Relaxed structures: Fm-3m Pb(110) on Pbcm TlF(100)

3 cells of Pb(110) on 2 of TlF(100), with [001] along [001]; the film is strained by +1.8% and +1.6% in the plane and −1.9% along its normal. The learned potential PET-MAD placed the film on the substrate, for up to three pairs of terminations. DFT then relaxed up to 6 Å on each side of the interface, with the rest of the substrate held and the rest of the film rigid, and the same atoms of each slab alone.

The interface (F24Pb21Tl24), relaxed in r2SCAN+rVV10:
69
Lattice="5.0438 0 0 0 10.7111 0 0 0 43.2" pbc="T T F"
Tl 3.783 0.067 7.403
Tl 1.263 2.627 7.409
Tl 3.783 5.422 7.403
Tl 1.263 7.982 7.409
F 3.786 3.015 8.166
F 1.266 5.038 8.166
F 3.786 8.371 8.166
F 1.266 10.394 8.166
F 3.782 0.336 9.827
F 1.258 2.349 9.831
F 3.782 5.692 9.827
F 1.258 7.705 9.831
Tl 3.78 2.744 10.584
Tl 1.259 5.292 10.585
Tl 3.78 8.099 10.584
Tl 1.259 10.648 10.585
Tl 3.783 0.07 13.502
Tl 1.261 2.608 13.502
Tl 3.783 5.425 13.502
Tl 1.261 7.963 13.502
F 3.783 3.015 14.252
F 1.261 5.018 14.252
F 3.783 8.37 14.252
F 1.261 10.374 14.252
F 3.783 0.337 15.923
F 1.261 2.341 15.923
F 3.783 5.693 15.923
F 1.261 7.696 15.923
Tl 3.783 2.748 16.674
Tl 1.261 5.286 16.674
Tl 3.783 8.103 16.674
Tl 1.261 10.641 16.674
Tl 3.786 0.065 19.549
Tl 1.25 2.611 19.574
Tl 3.783 5.421 19.581
Tl 1.251 7.946 19.569
F 3.768 3.024 20.334
F 1.261 5.013 20.31
F 3.769 8.386 20.326
F 1.267 10.365 20.285
F 3.801 0.338 21.974
F 1.232 2.326 21.99
F 3.796 5.701 22
F 1.227 7.697 21.989
Tl 1.276 5.285 22.727
Tl 3.747 8.107 22.749
Tl 1.286 10.623 22.68
Tl 3.748 2.731 22.751
Pb 0.315 3.665 25.929
Pb 0.326 7.291 25.91
Pb 0.279 0.141 25.965
Pb 2.852 5.488 27.212
Pb 2.801 1.911 27.278
Pb 2.811 9.052 27.256
Pb 0.301 7.258 29.127
Pb 0.31 0.12 29.176
Pb 0.303 3.709 29.152
Pb 2.826 1.911 30.759
Pb 2.826 5.482 30.759
Pb 2.826 9.052 30.759
Pb 0.307 0.134 32.464
Pb 0.307 3.704 32.464
Pb 0.307 7.274 32.464
Pb 2.827 1.924 34.288
Pb 2.827 5.495 34.288
Pb 2.827 9.065 34.288
Pb 0.307 0.135 35.718
Pb 0.307 3.706 35.718
Pb 0.307 7.276 35.718

The strained slab of Fm-3m Pb(110) alone (Pb21), relaxed in r2SCAN+rVV10:
21
Lattice="5.0438 0 0 0 10.7111 0 0 0 23.04" pbc="T T F"
Pb 0.305 0.197 6.643
Pb 0.301 3.763 6.642
Pb 0.297 7.338 6.644
Pb 2.824 1.955 8.029
Pb 2.822 5.525 8.028
Pb 2.822 9.098 8.029
Pb 0.292 0.136 9.844
Pb 0.296 3.709 9.845
Pb 0.303 7.278 9.846
Pb 2.817 1.902 11.537
Pb 2.817 5.472 11.537
Pb 2.817 9.043 11.537
Pb 0.297 0.124 13.242
Pb 0.297 3.694 13.242
Pb 0.297 7.265 13.242
Pb 2.818 1.915 15.066
Pb 2.818 5.485 15.066
Pb 2.818 9.055 15.066
Pb 0.298 0.126 16.496
Pb 0.298 3.696 16.496
Pb 0.298 7.266 16.496
